Relaxed point defects in Mg2SnGeP4 (I-4)

Each is one defect in a periodic cell, named by the atoms that it adds and removes. Nearby atoms may have rearranged, and its site needn't be the most stable one. Unless it was free, the lattice is the bulk crystal's, which may come from another functional.

One interstitial P atom (Ge6Mg12P25Sn6, charge +2, atomic moments summing to 0.5 μB), loosely relaxed in r2SCAN:
49
Lattice="2.9134 -8.7402 -5.5407 2.9134 8.7402 -5.5407 8.7402 -2.9134 5.5407" pbc="T T T"
Mg 5.769 -2.219 -8.192
P 4.391 -4.642 -7.146
P 4.335 1.331 -7.043
P 7.509 -1.231 -6.844
Sn 5.909 -5.927 -5.494
Mg 8.765 -2.936 -5.473
Sn 5.824 0.043 -5.476
P 12.892 -4.12 -4.184
P 4.437 -7.368 -4.087
P 7.144 -4.275 -4.091
P 4.443 -1.572 -4.148
P 10.24 -1.445 -4.089
P 7.176 1.594 -4.069
P 4.502 4.131 -4.031
P 2.382 4.285 -3.623
Ge 5.856 -8.662 -2.758
Mg 2.895 -5.791 -2.801
Mg 8.76 -5.807 -2.84
Ge 5.763 -2.926 -2.773
Ge 11.578 -2.818 -2.805
Mg 2.883 -0.059 -2.817
Mg 8.682 0.022 -2.755
Mg 8.68 5.746 -2.763
Ge 5.86 2.798 -2.619
P 10.182 -10.128 -1.456
P 7.224 -7.294 -1.483
P 10.279 -4.255 -1.525
P 7.162 -1.587 -1.478
P 1.303 -1.547 -1.476
P 10.327 1.533 -1.518
P 4.381 -4.262 -1.419
P 4.44 1.426 -1.431
P 7.181 4.222 -1.368
Mg 11.687 -5.796 -0.145
Sn 8.675 -2.992 -0.061
Mg 11.586 -0.167 -0.15
Sn 8.697 -8.694 -0.025
Mg 5.803 -5.808 -0.023
Sn 2.858 -2.822 -0.022
Mg 5.82 -0.098 0.032
Sn 8.806 2.857 -0.015
P 10.155 -7.182 1.345
P 7.352 -4.485 1.445
P 10.034 -1.465 1.409
P 7.379 1.351 1.406
P 4.225 -1.398 1.51
Ge 8.763 -5.851 2.685
Ge 8.597 -0.138 2.694
Mg 8.726 -2.858 5.487

One interstitial P atom (Ge6Mg12P25Sn6, charge -2, atomic moments summing to 0.5 μB), relaxed in r2SCAN:
49
Lattice="2.9134 -8.7402 -5.5407 2.9134 8.7402 -5.5407 8.7402 -2.9134 5.5407" pbc="T T T"
Mg 5.737 -2.983 -8.507
Ge 8.747 -0.097 -8.364
Mg 5.834 2.815 -8.39
P 4.332 -4.57 -7.068
P 7.352 -1.443 -7.063
P 4.269 1.606 -6.735
Mg 8.744 -2.928 -5.556
Sn 11.66 -0.072 -5.572
Sn 5.883 0.01 -5.615
Sn 5.81 -5.917 -5.547
Mg 8.76 2.871 -5.535
Mg 2.849 3.108 -5.296
Sn 11.2 -5.372 -4.819
P 4.422 -7.563 -4.195
P 4.512 -1.561 -4.191
P 7.194 -4.343 -4.106
P 10.22 -1.454 -4.055
P 7.216 1.535 -4.081
P 4.591 4.325 -4.029
P 12.953 -3.967 -3.545
Mg 2.998 0.016 -2.899
Ge 5.834 -2.939 -2.829
Ge 5.9 2.92 -2.761
Mg 8.692 -5.831 -2.661
Mg 8.715 0.068 -2.718
Mg 8.778 5.714 -2.742
Ge 11.556 -2.583 -2.497
P 10.62 1.418 -1.707
P 1.548 -1.596 -1.603
P 4.5 -4.348 -1.516
P 7.169 -1.556 -1.46
P 4.487 1.536 -1.487
P 7.151 -7.46 -1.443
P 10.212 -4.157 -1.402
P 7.207 4.264 -1.434
P 10.297 -10.302 -1.327
Mg 11.769 -5.764 -0.242
Sn 2.99 -2.962 -0.055
Mg 5.831 0.018 0.013
P 10.546 2.738 -0.016
Mg 11.519 5.333 -0.01
Sn 8.656 -2.907 0.055
P 10.309 -7.249 1.181
P 4.351 -1.439 1.43
P 7.428 -4.547 1.463
P 10.05 -1.379 1.461
P 7.25 1.242 1.689
Ge 9.009 -5.923 2.558
Ge 8.677 -0.144 2.867

One interstitial Ge atom (Ge7Mg12P24Sn6, charge +4), relaxed in r2SCAN:
49
Lattice="2.9134 -8.7402 -5.5407 2.9134 8.7402 -5.5407 8.7402 -2.9134 5.5407" pbc="T T T"
Ge 8.492 -0.029 -8.353
Mg 5.821 -2.921 -8.347
Mg 5.809 2.888 -8.304
P 7.274 -1.375 -6.973
P 4.274 1.38 -6.977
P 4.343 -4.414 -6.924
Mg 8.689 -2.891 -5.558
Sn 5.878 -5.822 -5.549
Mg 2.954 -2.901 -5.48
Sn 5.782 0.019 -5.526
Mg 2.938 2.96 -5.537
Sn 11.612 -0.013 -5.239
P 4.386 -7.339 -4.188
P 7.212 -4.298 -4.093
P 12.932 -4.317 -4.05
P 4.499 -1.542 -4.055
P 7.236 1.528 -4.143
P 4.524 4.331 -4.097
P 10.218 -1.614 -4.012
Ge 8.726 -8.752 -2.915
Ge 5.863 2.891 -2.851
Ge 5.87 -2.914 -2.804
Mg 2.939 -0.022 -2.78
Mg 8.678 5.65 -2.791
Mg 8.809 -5.626 -2.718
Ge 11.639 -2.908 -2.698
Mg 8.703 0.003 -2.746
Ge 11.633 2.919 -2.726
P 10.183 -9.946 -1.5
P 7.258 -7.551 -1.548
P 4.526 -4.32 -1.527
P 1.381 -1.541 -1.457
P 4.453 1.592 -1.521
P 7.234 -1.61 -1.441
P 10.253 1.547 -1.438
P 7.104 4.266 -1.447
P 10.338 -4.248 -1.336
Mg 5.832 0.01 -0.253
Sn 2.908 -3.047 -0.166
Sn 8.74 3.012 -0.109
Mg 5.856 -5.757 0.021
Sn 8.783 -2.88 0.048
Mg 11.6 5.699 0.019
P 10.107 -7.145 1.515
P 7.424 -4.447 1.457
P 10.172 -1.355 1.468
P 4.214 -1.328 1.483
P 7.414 1.347 1.548
Ge 8.946 0.035 2.807

One interstitial Ge atom (Ge7Mg12P24Sn6, charge +2), loosely relaxed in r2SCAN:
49
Lattice="2.9134 -8.7402 -5.5407 2.9134 8.7402 -5.5407 8.7402 -2.9134 5.5407" pbc="T T T"
Mg 5.987 -2.714 -8.084
P 4.473 1.235 -7.132
P 4.267 -4.512 -7.009
P 7.538 -1.269 -6.872
Mg 2.922 -2.879 -5.554
Sn 5.854 -5.852 -5.533
Sn 5.907 0.011 -5.49
Sn 11.615 0.022 -5.518
Mg 2.915 8.707 -5.527
Mg 8.774 -2.907 -5.439
P 4.474 -7.379 -4.116
P 13.018 -4.389 -4.114
P 7.163 -4.276 -4.082
P 4.487 -1.524 -4.118
P 7.205 1.622 -4.08
P 4.377 4.278 -4.148
P 10.336 -1.545 -4.03
Ge 5.872 -8.687 -2.784
Mg 2.975 -5.788 -2.839
Mg 8.754 -5.791 -2.773
Ge 11.697 -2.965 -2.791
Ge 5.807 -2.898 -2.774
Mg 2.951 0.023 -2.801
Mg 8.737 0.014 -2.77
Ge 5.772 2.908 -2.791
P 7.232 -7.339 -1.463
P 10.307 -4.253 -1.456
P 1.354 -1.498 -1.52
P 7.188 -1.531 -1.477
P 4.465 1.553 -1.452
P 10.304 1.592 -1.452
P 7.098 4.366 -1.538
P 10.182 -10.175 -1.391
P 4.429 -4.243 -1.448
Mg 11.807 -0.202 -0.313
Sn 8.741 -2.881 -0.062
Sn 2.862 -2.849 -0.066
Sn 8.608 2.995 -0.134
Mg 5.839 -5.78 -0.037
Mg 5.817 -0.016 -0.009
P 10.121 -7.192 1.422
P 7.405 -4.419 1.417
P 4.232 -1.363 1.42
P 10.11 -1.299 1.441
P 7.377 1.376 1.436
Ge 10.508 1.384 1.405
Ge 8.77 -5.8 2.709
Mg 5.796 -2.905 2.678
Ge 8.597 -0.091 2.853

One interstitial Ge atom (Ge7Mg12P24Sn6, charge +3, atomic moments summing to 0.5 μB), relaxed in r2SCAN:
49
Lattice="2.9134 -8.7402 -5.5407 2.9134 8.7402 -5.5407 8.7402 -2.9134 5.5407" pbc="T T T"
Ge 8.544 -0.026 -8.355
Mg 5.82 -2.915 -8.345
Mg 5.823 2.891 -8.289
P 7.302 -1.376 -6.98
P 4.28 1.369 -6.98
P 4.33 -4.426 -6.946
Sn 5.864 -5.825 -5.55
Mg 8.706 -2.901 -5.556
Mg 2.928 2.942 -5.554
Sn 5.797 5.733 -5.649
Mg 2.943 -2.912 -5.498
Sn 5.796 0.011 -5.53
Sn 11.622 -0.011 -5.258
P 4.405 -7.342 -4.162
P 7.197 -4.29 -4.096
P 12.968 -4.284 -4.065
P 4.49 -1.547 -4.07
P 7.213 1.536 -4.123
P 4.488 4.301 -4.098
P 10.224 -1.604 -4.006
Ge 8.726 -8.74 -2.87
Ge 5.85 -2.919 -2.793
Mg 2.933 -0.021 -2.786
Mg 8.706 0.013 -2.75
Ge 5.843 2.899 -2.826
Mg 8.704 5.678 -2.792
Mg 8.783 -5.661 -2.734
Ge 11.646 -2.916 -2.71
Ge 11.644 2.923 -2.739
P 10.224 -9.988 -1.462
P 7.222 -7.497 -1.482
P 4.497 -4.297 -1.489
P 7.23 -1.6 -1.459
P 1.374 -1.535 -1.457
P 4.443 1.582 -1.51
P 10.266 1.553 -1.452
P 10.326 -4.263 -1.365
P 7.135 4.266 -1.448
Mg 5.834 0.008 -0.222
Sn 8.762 2.996 -0.076
Mg 5.836 -5.777 0.021
Sn 8.769 -2.892 0.027
Mg 11.62 5.746 0.01
P 7.417 -4.458 1.444
P 4.233 -1.34 1.441
P 10.124 -7.156 1.521
P 10.157 -1.366 1.452
P 7.413 1.355 1.487
Ge 8.912 0.029 2.779

One interstitial Ge atom (Ge7Mg12P24Sn6, charge +1, atomic moments summing to 0.5 μB), loosely relaxed in r2SCAN:
49
Lattice="2.9134 -8.7402 -5.5407 2.9134 8.7402 -5.5407 8.7402 -2.9134 5.5407" pbc="T T T"
Mg 6.009 -2.552 -8.09
P 4.296 -4.507 -7.084
P 4.425 1.308 -7.096
P 7.572 -1.196 -6.844
Sn 5.843 -5.846 -5.576
Mg 8.783 -2.896 -5.456
Sn 5.868 0.033 -5.488
P 4.466 -7.372 -4.142
P 7.157 -4.276 -4.118
P 12.971 -4.31 -4.054
P 4.468 -1.548 -4.132
P 10.286 -1.452 -4.057
P 7.218 1.576 -4.053
P 4.453 4.289 -4.065
Mg 2.948 -5.786 -2.856
Ge 5.889 -8.652 -2.808
Mg 8.784 -5.781 -2.84
Ge 5.802 -2.916 -2.785
Ge 11.638 -2.864 -2.803
Mg 2.899 -0.03 -2.8
Ge 5.807 2.867 -2.757
Mg 8.733 0.018 -2.708
P 7.258 -7.296 -1.51
P 4.425 -4.267 -1.453
P 10.285 -4.237 -1.493
P 7.179 -1.579 -1.459
P 1.33 -1.541 -1.488
P 4.441 1.515 -1.468
P 7.118 4.329 -1.494
P 10.211 -10.158 -1.424
P 10.341 1.564 -1.412
Mg 11.713 -0.258 -0.151
Mg 11.669 -5.791 -0.092
Sn 8.659 2.972 -0.084
Sn 8.715 -8.702 -0.03
Mg 5.815 -5.834 -0.04
Sn 8.692 -2.973 -0.025
Sn 2.872 -2.871 -0.048
Mg 5.818 -0.031 -0.019
Mg 11.619 5.791 0.006
P 10.13 -7.173 1.373
P 7.344 -4.5 1.442
P 4.245 -1.37 1.431
P 10.069 -1.435 1.416
P 7.389 1.36 1.405
Ge 10.74 1.559 1.46
Ge 8.752 -5.849 2.717
Mg 5.798 -2.924 2.717
Ge 8.653 -0.105 2.752

One interstitial Sn atom (Ge6Mg12P24Sn7, charge +4), loosely relaxed in r2SCAN:
49
Lattice="2.9134 -8.7402 -5.5407 2.9134 8.7402 -5.5407 8.7402 -2.9134 5.5407" pbc="T T T"
Mg 5.831 -2.938 -8.365
Ge 8.491 -0.052 -8.348
Mg 5.827 2.871 -8.327
P 7.28 -1.404 -6.975
P 4.291 1.368 -7.002
P 4.393 -4.398 -6.879
Mg 8.706 -2.91 -5.559
Sn 5.908 -5.826 -5.515
Mg 2.972 -2.899 -5.462
Sn 5.789 0.007 -5.541
Mg 2.902 8.579 -5.516
Sn 11.644 -0.043 -5.249
P 4.409 -7.358 -4.187
P 7.23 1.52 -4.151
P 7.244 -4.301 -4.069
P 12.951 -4.334 -4.067
P 4.5 4.303 -4.135
P 10.243 -1.634 -4.024
P 4.513 -1.535 -4.046
Sn 8.767 -8.786 -2.989
Ge 5.854 2.891 -2.879
Mg 8.66 5.593 -2.853
Ge 5.88 -2.919 -2.807
Mg 2.93 -0.019 -2.794
Mg 8.718 -0.011 -2.783
Ge 11.639 2.905 -2.768
Ge 11.657 -2.931 -2.711
Mg 8.806 -5.604 -2.639
P 4.426 1.617 -1.555
P 7.221 -7.535 -1.49
P 4.534 -4.337 -1.548
P 1.379 -1.561 -1.497
P 7.258 -1.614 -1.459
P 10.269 1.535 -1.485
P 7.102 4.256 -1.469
P 10.294 -10.011 -1.438
P 10.365 -4.231 -1.303
Mg 5.785 -0.006 -0.379
Sn 2.872 -3.095 -0.221
Sn 8.775 3.008 -0.157
Mg 5.841 -5.777 0.007
Mg 11.67 0.019 -0.035
Sn 8.792 -2.864 0.056
P 7.432 -4.468 1.414
P 4.139 -1.391 1.393
P 10.125 -7.164 1.497
P 10.174 -1.338 1.471
P 7.53 1.479 1.588
Ge 9 0.063 2.849

One interstitial Sn atom (Ge6Mg12P24Sn7, charge +2), loosely relaxed in r2SCAN:
49
Lattice="2.9134 -8.7402 -5.5407 2.9134 8.7402 -5.5407 8.7402 -2.9134 5.5407" pbc="T T T"
Mg 6.015 -2.745 -8.017
P 4.461 1.237 -7.128
P 4.229 -4.547 -6.906
P 7.538 -1.253 -6.846
Sn 5.873 -5.874 -5.507
Mg 2.895 -2.892 -5.502
Sn 5.886 0.012 -5.482
Sn 11.592 -0.001 -5.487
Mg 2.937 8.672 -5.49
Mg 8.745 -2.896 -5.415
P 4.399 4.282 -4.161
P 4.484 -7.392 -4.096
P 12.994 -4.38 -4.093
P 7.184 -4.303 -4.056
P 4.496 -1.547 -4.102
P 7.198 1.609 -4.082
P 10.304 -1.551 -3.998
Ge 5.881 -8.7 -2.775
Mg 2.974 -5.797 -2.837
Mg 8.79 -5.814 -2.759
Ge 11.673 -2.963 -2.765
Ge 5.821 -2.921 -2.761
Mg 2.959 -0.014 -2.769
Mg 8.693 -0.001 -2.762
Ge 5.759 2.912 -2.827
P 7.018 4.448 -1.609
P 7.253 -7.358 -1.464
P 7.183 -1.554 -1.451
P 1.35 -1.53 -1.502
P 4.477 1.557 -1.459
P 10.239 1.603 -1.483
P 4.436 -4.263 -1.449
P 10.308 -4.269 -1.428
P 10.136 -10.253 -1.325
Mg 11.796 -0.21 -0.293
Sn 8.528 3.111 -0.219
Sn 2.885 -2.866 -0.059
Mg 5.838 -5.814 -0.047
Sn 8.726 -2.916 -0.036
Mg 5.845 0.009 -0.008
P 10.094 -7.212 1.449
P 7.379 -4.452 1.419
P 4.243 -1.337 1.396
P 7.428 1.373 1.446
Sn 10.333 1.447 1.397
P 10.098 -1.379 1.467
Mg 5.792 -2.895 2.635
Ge 8.747 -5.812 2.72
Ge 8.58 -0.194 2.939

One interstitial Sn atom (Ge6Mg12P24Sn7, charge +3, atomic moments summing to 0.5 μB), loosely relaxed in r2SCAN:
49
Lattice="2.9134 -8.7402 -5.5407 2.9134 8.7402 -5.5407 8.7402 -2.9134 5.5407" pbc="T T T"
Mg 6.057 -2.739 -8.033
P 4.465 1.216 -7.129
P 4.232 -4.554 -6.959
P 7.543 -1.233 -6.845
Sn 5.874 -5.875 -5.513
Mg 2.898 -2.894 -5.502
Sn 5.889 0.009 -5.464
Sn 11.588 0.006 -5.474
Mg 2.951 8.675 -5.489
Mg 8.732 -2.885 -5.401
P 4.373 4.284 -4.185
P 4.476 -7.38 -4.093
P 12.985 -4.416 -4.13
P 7.178 -4.308 -4.06
P 4.499 -1.558 -4.103
P 7.205 1.619 -4.074
P 10.322 -1.568 -3.99
Ge 5.885 -8.678 -2.775
Mg 2.976 -5.796 -2.817
Mg 8.79 -5.816 -2.767
Ge 11.675 -2.99 -2.751
Ge 5.814 -2.933 -2.76
Mg 2.977 -0.006 -2.787
Mg 8.69 -0.024 -2.755
Ge 5.739 2.904 -2.829
P 6.987 4.46 -1.618
P 7.261 -7.35 -1.458
P 7.176 -1.565 -1.455
P 1.359 -1.507 -1.51
P 4.478 1.549 -1.453
P 10.226 1.63 -1.452
P 4.433 -4.262 -1.436
P 10.304 -4.284 -1.423
P 10.126 -10.253 -1.308
Mg 11.802 -0.211 -0.321
Sn 8.496 3.124 -0.239
Sn 2.889 -2.844 -0.069
Mg 5.845 -5.804 -0.044
Sn 8.724 -2.916 -0.048
Mg 5.85 -0.004 -0.007
P 7.393 -4.448 1.43
P 4.24 -1.341 1.414
P 7.455 1.362 1.44
Sn 10.326 1.446 1.391
P 10.102 -7.221 1.463
P 10.079 -1.353 1.485
Mg 5.797 -2.898 2.639
Ge 8.772 -5.797 2.725
Ge 8.56 -0.206 2.951

One interstitial Sn atom (Ge6Mg12P24Sn7, charge +1, atomic moments summing to 0.5 μB), loosely relaxed in r2SCAN:
49
Lattice="2.9134 -8.7402 -5.5407 2.9134 8.7402 -5.5407 8.7402 -2.9134 5.5407" pbc="T T T"
Mg 6.006 -2.828 -8.076
P 4.389 1.297 -7.079
P 4.203 -4.599 -6.878
P 7.487 -1.261 -6.9
Sn 5.895 -5.88 -5.517
Mg 2.912 -2.916 -5.488
Mg 8.738 -2.877 -5.468
Sn 5.872 0.033 -5.511
Sn 11.605 -0.046 -5.455
Mg 2.987 8.568 -5.406
P 4.393 4.303 -4.21
P 4.508 -7.394 -4.082
P 12.94 -4.41 -4.074
P 7.233 -4.32 -4.068
P 4.525 -1.553 -4.108
P 7.209 1.604 -4.104
P 10.268 -1.557 -3.975
Ge 5.773 2.97 -2.893
Ge 5.905 -8.712 -2.779
Mg 2.969 -5.814 -2.824
Mg 8.835 -5.837 -2.761
Ge 11.671 -2.959 -2.751
Ge 5.865 -2.929 -2.775
Mg 2.993 -0.001 -2.778
Mg 8.694 0.028 -2.747
P 6.988 4.597 -1.778
P 7.293 -7.39 -1.458
P 4.477 -4.276 -1.473
P 1.396 -1.537 -1.508
P 4.526 1.591 -1.487
P 10.17 1.678 -1.466
P 10.325 -4.281 -1.411
P 7.209 -1.563 -1.442
P 10.139 -10.399 -1.179
Mg 11.708 -0.113 -0.25
Sn 8.354 3.208 -0.269
Mg 5.87 -5.83 -0.055
Sn 2.937 -2.885 -0.062
Sn 8.76 -2.918 -0.019
Mg 5.906 0.065 -0.033
P 4.284 -1.281 1.344
P 7.397 -4.453 1.411
Sn 10.106 1.494 1.42
P 10.092 -7.222 1.466
P 10.092 -1.39 1.499
P 7.481 1.325 1.509
Mg 5.851 -2.834 2.584
Ge 8.741 -5.814 2.744
Ge 8.516 -0.313 3.032

P in place of one Mg atom (Ge6Mg11P25Sn6, charge +1), loosely relaxed in r2SCAN:
48
Lattice="2.9134 -8.7402 -5.5407 2.9134 8.7402 -5.5407 8.7402 -2.9134 5.5407" pbc="T T T"
Mg 5.892 0.049 -10.969
Mg 5.81 -2.914 -8.228
P 4.503 1.592 -7.136
P 7.445 -1.388 -6.978
P 4.264 -4.499 -6.937
Sn 5.957 0.068 -5.6
Mg 8.694 2.84 -5.649
Sn 5.708 5.759 -5.584
Sn 5.797 -5.881 -5.488
Mg 8.755 -2.924 -5.484
P 4.464 -1.489 -4.212
P 7.192 -4.33 -4.088
P 13.043 -4.286 -4.07
P 10.315 -1.506 -4.076
P 7.202 1.584 -4.053
P 4.407 4.274 -4.042
P 4.539 -7.398 -3.838
P 2.904 -5.803 -3.002
Ge 5.756 -2.956 -2.921
Ge 6.001 -8.874 -2.772
Ge 11.73 -2.839 -2.832
Mg 2.888 -0.008 -2.827
Mg 8.696 -0.016 -2.751
Ge 11.514 3.012 -2.755
Mg 8.804 -5.8 -2.73
Ge 5.79 2.913 -2.737
Mg 8.752 5.796 -2.714
P 4.223 -4.464 -1.644
P 7.082 -1.632 -1.508
P 10.335 -10.126 -1.405
P 7.299 -7.434 -1.425
P 10.374 -4.164 -1.427
P 1.324 -1.502 -1.447
P 4.409 1.518 -1.443
P 10.213 1.596 -1.435
P 7.17 4.261 -1.406
Mg 11.661 0.072 -0.06
Mg 11.616 -5.851 0.023
Sn 8.7 -2.885 -0.038
Mg 5.822 -0.018 -0.017
Sn 8.836 -8.73 0.069
Sn 8.701 2.913 0.056
P 7.285 -4.428 1.356
P 4.346 -1.524 1.361
P 10.099 -1.356 1.38
P 7.361 1.341 1.481
P 10.09 -7.143 1.667
Ge 8.759 -0.02 2.775

P in place of one Mg atom (Ge6Mg11P25Sn6, charge +2, atomic moments summing to 0.5 μB), loosely relaxed in r2SCAN:
48
Lattice="2.9134 -8.7402 -5.5407 2.9134 8.7402 -5.5407 8.7402 -2.9134 5.5407" pbc="T T T"
Mg 5.729 2.926 -8.369
Mg 5.9 -2.919 -8.313
Ge 8.67 -0.104 -8.323
P 4.276 -4.45 -7.028
P 4.303 1.392 -6.962
P 7.341 -1.387 -6.924
Sn 5.79 -5.853 -5.633
Mg 8.711 -2.975 -5.5
Sn 5.805 0.005 -5.496
Sn 11.546 0.105 -5.524
Mg 2.924 2.925 -5.51
Mg 8.715 2.923 -5.534
Sn 5.898 5.756 -5.478
P 4.276 -7.526 -4.236
P 13.197 -4.157 -4.201
P 7.102 -4.362 -4.095
P 4.428 -1.557 -4.073
P 10.277 -1.531 -4.109
P 7.199 1.532 -4.071
P 4.495 4.258 -4.056
Mg 8.74 -5.833 -2.813
Ge 5.801 -2.934 -2.783
Ge 11.712 -2.803 -2.811
Mg 8.72 -0.02 -2.753
Ge 11.601 2.968 -2.753
Mg 2.92 0.011 -2.743
Ge 5.852 2.886 -2.749
Mg 8.762 5.816 -2.715
P 10.344 -4.263 -1.567
P 7.102 -7.347 -1.546
P 4.427 -4.318 -1.506
P 7.186 -1.594 -1.456
P 10.309 1.54 -1.459
P 4.478 1.524 -1.435
P 7.204 4.263 -1.421
P 10.314 -10.099 -1.288
P 1.347 -1.509 -1.279
Sn 8.789 -2.925 -0.055
Mg 11.647 -5.797 -0.043
Mg 5.871 -0.004 0.013
Sn 8.787 2.901 -0.048
P 10.068 -7.106 1.439
P 7.384 -4.412 1.43
P 10.122 -1.401 1.448
P 4.307 -1.374 1.48
P 7.44 1.376 1.475
Ge 8.788 -0.037 2.773
P 8.748 -2.943 5.48

Mg in place of one P atom (Ge6Mg13P23Sn6, charge +1), relaxed in r2SCAN:
48
Lattice="2.9134 -8.7402 -5.5407 2.9134 8.7402 -5.5407 8.7402 -2.9134 5.5407" pbc="T T T"
Mg 5.836 -3.044 -8.394
Ge 8.745 -0.085 -8.364
Mg 5.751 2.903 -8.326
P 7.358 -1.474 -7.163
P 4.26 -4.438 -6.966
P 4.246 1.319 -7.003
Sn 6.169 0.212 -5.776
Mg 8.653 2.855 -5.594
Sn 5.724 -5.835 -5.482
Mg 8.646 -2.875 -5.539
Mg 2.927 -2.802 -5.541
Mg 2.979 2.923 -5.54
P 10.358 -1.615 -4.167
P 4.597 -1.401 -4.152
P 7.167 -4.307 -4.087
P 13.052 -4.332 -4.076
P 4.574 4.215 -4.113
P 4.422 -7.414 -4.05
Mg 6.042 0.347 -2.964
Ge 11.684 -2.962 -2.794
Ge 5.791 -2.942 -2.822
Mg 2.885 0.064 -2.784
Mg 8.673 -5.84 -2.724
Ge 6.044 2.953 -2.747
Mg 9.174 -0.289 -2.487
P 10.286 -10.08 -1.454
P 4.403 -4.268 -1.473
P 10.221 -4.244 -1.466
P 1.366 -1.52 -1.491
P 7.131 -1.495 -1.48
P 7.133 -7.442 -1.435
P 10.307 1.632 -1.417
P 4.439 1.683 -1.43
P 7.21 4.4 -1.359
Sn 8.76 -8.718 -0.011
Sn 2.88 -2.899 -0.025
Sn 8.724 -2.897 0.036
Sn 8.708 2.973 0.02
Mg 11.632 5.819 -0.003
Mg 5.765 0.097 0.097
P 10.109 -7.143 1.42
P 7.29 -4.473 1.421
P 4.294 -1.393 1.399
P 10.073 -1.305 1.431
P 7.368 1.419 1.478
Ge 8.738 -5.793 2.727
Mg 5.819 -2.88 2.79
Ge 8.717 0.04 2.789

Mg in place of one P atom (Ge6Mg13P23Sn6, charge +3), relaxed in r2SCAN:
48
Lattice="2.9134 -8.7402 -5.5407 2.9134 8.7402 -5.5407 8.7402 -2.9134 5.5407" pbc="T T T"
Mg 5.801 -2.935 -8.34
P 7.397 -1.419 -7.09
P 4.295 -4.445 -6.978
P 4.322 1.336 -7.031
Sn 6.069 0.131 -5.665
Mg 8.703 -2.895 -5.546
Sn 5.713 -5.777 -5.432
P 10.407 -1.652 -4.197
P 4.475 4.279 -4.194
P 4.447 -7.418 -4.079
P 7.209 -4.304 -4.079
P 13.047 -4.327 -4.128
P 4.551 -1.47 -4.144
Mg 5.96 0.263 -2.892
Ge 5.843 -8.771 -2.792
Mg 2.876 -5.819 -2.825
Ge 5.804 -2.955 -2.81
Ge 11.718 -2.976 -2.783
Mg 2.814 0.004 -2.843
Mg 8.708 -5.83 -2.697
Mg 9.125 -0.332 -2.597
Ge 5.618 3.239 -2.559
P 10.301 -10.077 -1.451
P 4.411 -4.276 -1.474
P 10.251 -4.23 -1.46
P 1.345 -1.539 -1.487
P 7.136 -1.513 -1.471
P 10.265 1.58 -1.503
P 7.167 -7.427 -1.427
P 4.429 1.608 -1.431
P 7.257 4.291 -1.448
Mg 5.897 -5.762 -0.105
Sn 2.921 -2.845 -0.055
Mg 11.657 -0.025 -0.085
Sn 8.782 -8.72 -0.013
Mg 11.643 -5.757 -0.018
Sn 8.76 -2.891 0.038
Sn 8.744 2.868 0.037
Mg 5.828 0.052 0.159
P 10.111 -7.154 1.418
P 4.276 -1.378 1.436
P 10.087 -1.294 1.419
P 7.342 -4.433 1.453
P 7.382 1.41 1.524
Ge 8.746 -5.818 2.723
Mg 5.85 -2.841 2.764
Ge 8.743 0.021 2.799
Mg 8.726 -2.917 5.514

Mg in place of one P atom (Ge6Mg13P23Sn6, charge +5), relaxed in r2SCAN:
48
Lattice="2.9134 -8.7402 -5.5407 2.9134 8.7402 -5.5407 8.7402 -2.9134 5.5407" pbc="T T T"
Mg 5.851 -3.054 -8.469
P 7.483 -1.513 -7.143
P 4.261 1.342 -7.104
P 4.318 -4.407 -6.99
Sn 5.589 -0.45 -6.112
Mg 8.738 -2.966 -5.508
Sn 5.673 -5.769 -5.425
P 10.382 -1.624 -4.215
P 4.612 4.206 -4.233
P 4.416 -7.424 -4.096
P 7.199 -4.321 -4.083
P 13.061 -4.345 -4.109
P 4.495 -1.456 -4.092
Ge 11.654 -2.998 -2.865
Ge 5.845 -8.7 -2.813
Mg 2.917 -5.81 -2.821
Ge 5.837 -2.981 -2.802
Mg 2.741 0.125 -2.783
Mg 5.889 0.198 -2.826
Mg 8.686 -5.837 -2.681
Mg 9.21 -0.366 -2.482
Ge 5.642 3.313 -2.459
P 4.416 -4.244 -1.479
P 10.23 -4.207 -1.469
P 1.372 -1.521 -1.465
P 7.128 -1.5 -1.468
P 10.312 1.605 -1.475
P 10.324 -10.036 -1.423
P 7.135 -7.413 -1.378
P 4.465 1.643 -1.403
P 7.347 4.302 -1.443
Mg 6.04 -5.585 -0.162
Mg 11.547 -5.811 -0.058
Mg 11.677 0 -0.051
Sn 8.783 -8.703 -0.008
Sn 2.968 -2.795 -0.043
Mg 11.613 5.81 -0.035
Sn 8.793 -2.858 0.07
Sn 8.764 2.845 0.064
Mg 5.84 0.072 0.197
P 10.082 -1.218 1.416
P 10.103 -7.173 1.464
P 7.387 -4.369 1.503
P 4.286 -1.344 1.478
P 7.371 1.438 1.549
Ge 8.772 -5.789 2.744
Mg 5.884 -2.778 2.786
Ge 8.733 0.065 2.813

Mg in place of one P atom (Ge6Mg13P23Sn6, charge -1), relaxed in r2SCAN:
48
Lattice="2.9134 -8.7402 -5.5407 2.9134 8.7402 -5.5407 8.7402 -2.9134 5.5407" pbc="T T T"
Mg 5.768 -2.983 -8.405
P 7.384 -1.473 -7.212
P 4.26 1.346 -7.076
P 4.245 -4.428 -6.953
Sn 6.181 0.243 -5.874
Sn 5.802 -5.8 -5.524
Mg 2.901 -2.768 -5.518
Mg 8.648 -2.826 -5.514
Mg 2.972 2.799 -5.465
Mg 8.363 2.505 -5.259
P 4.629 -1.343 -4.199
P 4.498 -7.41 -4.105
P 7.182 -4.269 -4.064
P 13.009 -4.287 -4.091
P 10.323 -1.562 -4.141
P 4.49 4.309 -4.117
Mg 6.176 0.462 -3.108
Ge 6.037 3.073 -2.852
Ge 5.903 -8.822 -2.847
Mg 2.944 -5.818 -2.782
Ge 5.829 -2.851 -2.781
Ge 11.624 -2.929 -2.796
Mg 2.911 0.056 -2.797
Mg 8.774 5.762 -2.786
Mg 8.663 -5.808 -2.654
Mg 9.048 0.004 -2.737
Ge 11.621 2.831 -2.717
P 7.254 -1.358 -1.584
P 10.285 -10.103 -1.472
P 1.389 -1.546 -1.511
P 4.499 1.697 -1.492
P 7.086 -7.415 -1.371
P 4.513 -4.303 -1.386
P 10.202 -4.202 -1.416
P 7.193 4.415 -1.334
P 10.337 1.538 -1.24
Sn 8.765 -8.734 -0.01
Sn 2.901 -2.916 -0.046
Mg 5.842 0.085 0.007
Sn 8.692 2.954 0.039
Sn 8.504 -2.961 0.064
P 10.137 -7.177 1.449
P 4.363 -1.407 1.361
P 7.216 -4.762 1.497
P 10.029 -1.407 1.451
P 7.342 1.42 1.523
Ge 8.74 0.01 2.777
Mg 8.746 -2.933 5.521
